Relaxed surfaces of GeTe5Y6 (P-3m1)

Miller indices refer to the conventional cell with roughly a = 4.3 Å, c = 21.8 Å. A slab's termination, or an adsorbate's site, needn't be the most stable one. Unless it was free, the lattice is the bulk crystal's, which may come from another functional.

A (01-14) slab (3 Ge, 15 Te and 18 Y atoms), relaxed in RPBE:
36
Lattice="4.3524 0 0 0 26.4423 0 0 0 21.8454" pbc="T T F"
Te 2.176 2.35 7.484
Te 2.176 6.762 7.525
Te 2.176 11.185 7.573
Te 2.176 15.634 7.697
Te 2.176 24.394 7.689
Ge 2.176 20 7.817
Y 0 18.11 7.912
Y 0 0.177 8.041
Y 0 4.543 8.036
Y 0 8.97 8.04
Y 0 13.416 8.043
Y 0 21.962 8.093
Y 2.176 2.333 10.784
Y 2.176 20.185 10.843
Te 0 4.518 10.928
Y 2.176 6.712 10.881
Te 0 8.923 10.923
Te 0 13.328 10.918
Te 0 17.766 10.876
Ge 0 22.144 10.923
Te 0 0.08 10.969
Y 2.176 11.134 10.964
Y 2.176 24.103 11.002
Y 2.176 15.513 11.061
Y 0 4.43 13.802
Y 0 8.875 13.805
Y 0 13.302 13.809
Y 0 17.669 13.804
Y 0 22.326 13.752
Y 0 26.178 13.934
Ge 2.176 24.288 14.028
Te 2.176 2.211 14.148
Te 2.176 19.894 14.156
Te 2.176 6.661 14.272
Te 2.176 11.083 14.32
Te 2.176 15.495 14.361

A (01-14) slab with H added as an adsorbate (6 Ge, 1 H, 30 Te and 36 Y atoms), relaxed in RPBE with the first 46 atoms held:
73
Lattice="8.7047 0 0 0 26.4423 0 0 0 21.8454" pbc="T T F"
Te 2.176 2.35 6.234
Te 6.529 2.35 6.234
Te 2.176 6.762 6.275
Te 6.529 6.762 6.275
Te 2.176 11.185 6.323
Te 6.529 11.185 6.323
Te 2.176 15.634 6.447
Te 6.529 15.634 6.447
Te 2.176 24.394 6.439
Te 6.529 24.394 6.439
Ge 2.176 20 6.567
Ge 6.529 20 6.567
Y 0 18.11 6.662
Y 4.352 18.11 6.662
Y 0 0.177 6.791
Y 4.352 0.177 6.791
Y 0 4.543 6.786
Y 4.352 4.543 6.786
Y 0 8.97 6.79
Y 4.352 8.97 6.79
Y 0 13.416 6.793
Y 4.352 13.416 6.793
Y 0 21.962 6.843
Y 4.352 21.962 6.843
Y 2.176 2.333 9.534
Y 6.529 2.333 9.534
Y 2.176 6.712 9.631
Y 6.529 6.712 9.631
Te 0 17.766 9.626
Te 4.352 17.766 9.626
Y 2.176 20.185 9.593
Y 6.529 20.185 9.593
Te 0 0.08 9.719
Te 4.352 0.08 9.719
Te 0 4.518 9.678
Te 4.352 4.518 9.678
Te 0 8.923 9.673
Te 4.352 8.923 9.673
Y 2.176 11.134 9.714
Y 6.529 11.134 9.714
Te 0 13.328 9.668
Te 4.352 13.328 9.668
Ge 0 22.144 9.673
Ge 4.352 22.144 9.673
Y 2.176 15.513 9.811
Y 6.529 15.513 9.811
Y 2.177 24.106 9.754
Y 6.527 24.106 9.754
Y 0 22.329 12.505
Y 4.352 22.33 12.505
Y 4.352 4.428 12.569
Y 0 8.919 12.565
Y 4.352 8.963 12.555
Y 0 13.34 12.567
Y 4.352 13.328 12.567
Y 0 17.679 12.556
Y 4.352 17.681 12.557
Y 0 26.185 12.689
Y 4.352 26.173 12.687
Te 2.207 2.185 12.84
Te 6.497 2.185 12.84
Ge 2.173 24.287 12.776
Ge 6.532 24.287 12.776
Y 0 4.421 12.861
Te 2.208 6.716 12.939
Te 6.496 6.716 12.939
Te 2.176 19.903 12.906
Te 6.529 19.903 12.906
Te 2.165 11.127 13.075
Te 6.54 11.127 13.075
Te 2.179 15.517 13.112
Te 6.526 15.517 13.112
H 0 4.51 14.844

A (01-14) slab with H added as an adsorbate (6 Ge, 1 H, 30 Te and 36 Y atoms), relaxed in RPBE with the first 46 atoms held:
73
Lattice="8.7047 0 0 0 26.4423 0 0 0 21.8454" pbc="T T F"
Te 2.176 2.35 6.234
Te 6.529 2.35 6.234
Te 2.176 6.762 6.275
Te 6.529 6.762 6.275
Te 2.176 11.185 6.323
Te 6.529 11.185 6.323
Te 2.176 15.634 6.447
Te 6.529 15.634 6.447
Te 2.176 24.394 6.439
Te 6.529 24.394 6.439
Ge 2.176 20 6.567
Ge 6.529 20 6.567
Y 0 18.11 6.662
Y 4.352 18.11 6.662
Y 0 0.177 6.791
Y 4.352 0.177 6.791
Y 0 4.543 6.786
Y 4.352 4.543 6.786
Y 0 8.97 6.79
Y 4.352 8.97 6.79
Y 0 13.416 6.793
Y 4.352 13.416 6.793
Y 0 21.962 6.843
Y 4.352 21.962 6.843
Y 2.176 2.333 9.534
Y 6.529 2.333 9.534
Y 2.176 6.712 9.631
Y 6.529 6.712 9.631
Te 0 17.766 9.626
Te 4.352 17.766 9.626
Y 2.176 20.185 9.593
Y 6.529 20.185 9.593
Te 0 0.08 9.719
Te 4.352 0.08 9.719
Te 0 4.518 9.678
Te 4.352 4.518 9.678
Te 0 8.923 9.673
Te 4.352 8.923 9.673
Y 2.176 11.134 9.714
Y 6.529 11.134 9.714
Te 0 13.328 9.668
Te 4.352 13.328 9.668
Ge 0 22.144 9.673
Ge 4.352 22.144 9.673
Y 2.176 15.513 9.811
Y 6.529 15.513 9.811
Y 2.176 24.101 9.75
Y 6.529 24.098 9.756
Y 4.465 9.064 12.549
Y 8.592 9.064 12.549
Y 0.022 22.3 12.503
Y 4.33 22.3 12.503
Y 0.026 13.407 12.565
Y 4.326 13.407 12.565
Y 4.365 17.698 12.556
Y 8.692 17.698 12.556
Te 2.176 1.878 12.703
Y 0.394 4.419 12.669
Y 3.958 4.419 12.669
Y 4.409 26.128 12.681
Y 8.648 26.128 12.681
Te 6.529 2.357 12.845
Te 2.176 7.045 12.841
Ge 6.529 24.224 12.787
Ge 2.176 24.26 12.763
Te 6.529 6.652 12.929
Te 2.176 19.898 12.916
Te 6.529 19.916 12.91
Te 2.176 11.177 13.054
Te 6.529 11.268 13.129
Te 2.176 15.574 13.131
Te 6.529 15.552 13.122
H 2.176 4.441 13.85

A (01-14) slab with H added as an adsorbate (6 Ge, 1 H, 30 Te and 36 Y atoms), relaxed in RPBE with the first 46 atoms held:
73
Lattice="8.7047 0 0 0 26.4423 0 0 0 21.8454" pbc="T T F"
Te 2.176 2.35 6.234
Te 6.529 2.35 6.234
Te 2.176 6.762 6.275
Te 6.529 6.762 6.275
Te 2.176 11.185 6.323
Te 6.529 11.185 6.323
Te 2.176 15.634 6.447
Te 6.529 15.634 6.447
Te 2.176 24.394 6.439
Te 6.529 24.394 6.439
Ge 2.176 20 6.567
Ge 6.529 20 6.567
Y 0 18.11 6.662
Y 4.352 18.11 6.662
Y 0 0.177 6.791
Y 4.352 0.177 6.791
Y 0 4.543 6.786
Y 4.352 4.543 6.786
Y 0 8.97 6.79
Y 4.352 8.97 6.79
Y 0 13.416 6.793
Y 4.352 13.416 6.793
Y 0 21.962 6.843
Y 4.352 21.962 6.843
Y 2.176 2.333 9.534
Y 6.529 2.333 9.534
Y 2.176 6.712 9.631
Y 6.529 6.712 9.631
Te 0 17.766 9.626
Te 4.352 17.766 9.626
Y 2.176 20.185 9.593
Y 6.529 20.185 9.593
Te 0 0.08 9.719
Te 4.352 0.08 9.719
Te 0 4.518 9.678
Te 4.352 4.518 9.678
Te 0 8.923 9.673
Te 4.352 8.923 9.673
Y 2.176 11.134 9.714
Y 6.529 11.134 9.714
Te 0 13.328 9.668
Te 4.352 13.328 9.668
Ge 0 22.144 9.673
Ge 4.352 22.144 9.673
Y 2.176 15.513 9.811
Y 6.529 15.513 9.811
Y 2.176 24.107 9.682
Y 6.529 24.11 9.739
Y 0.031 22.363 12.489
Y 4.321 22.363 12.489
Y 0.032 4.46 12.561
Y 4.32 4.46 12.561
Y 4.362 8.909 12.562
Y 8.695 8.909 12.562
Y 0.004 13.321 12.566
Y 4.348 13.321 12.566
Y 4.369 17.675 12.551
Y 8.688 17.675 12.551
Y 4.474 26.266 12.673
Y 8.583 26.266 12.672
Ge 6.528 24.292 12.792
Ge 2.176 24.473 12.758
Te 2.176 2.212 12.906
Te 6.528 2.283 12.947
Te 2.176 19.883 12.884
Te 6.529 19.934 12.898
Te 2.176 6.7 13.025
Te 6.528 6.675 13.016
Te 2.176 11.1 13.071
Te 6.528 11.108 13.071
Te 2.176 15.517 13.107
Te 6.529 15.501 13.116
H 2.175 22.967 13.502
